Relaxed structures: AgIn with Zn on 1 of 10 Ag sites

The cell and atoms relaxed within their starting symmetry. The learned potential PET-MAD chose the sites of any additives.

The crystal (Ag9In10Zn), relaxed in r2SCAN:
{"group": "P-1", "cell": {"a": 6.428, "b": 7.411, "c": 9.106, "alpha": 94.15, "beta": 101.47, "gamma": 96.03}, "sites": [["Ag", "1d", 0.5, 0, 0], ["Ag", "2i", 0.1013, 0.1999, 0.0002], ["Ag", "2i", 0.1019, 0.6992, 0.4994], ["Ag", "2i", 0.2984, 0.0986, 0.5012], ["Ag", "2i", 0.3018, 0.6017, 0.9991], ["In", "2i", 0.0964, 0.4535, 0.2479], ["In", "2i", 0.0984, 0.9452, 0.7508], ["In", "2i", 0.2996, 0.8524, 0.2499], ["In", "2i", 0.302, 0.345, 0.7524], ["In", "2i", 0.499, 0.2544, 0.2531], ["Zn", "1h", 0.5, 0.5, 0.5]]}
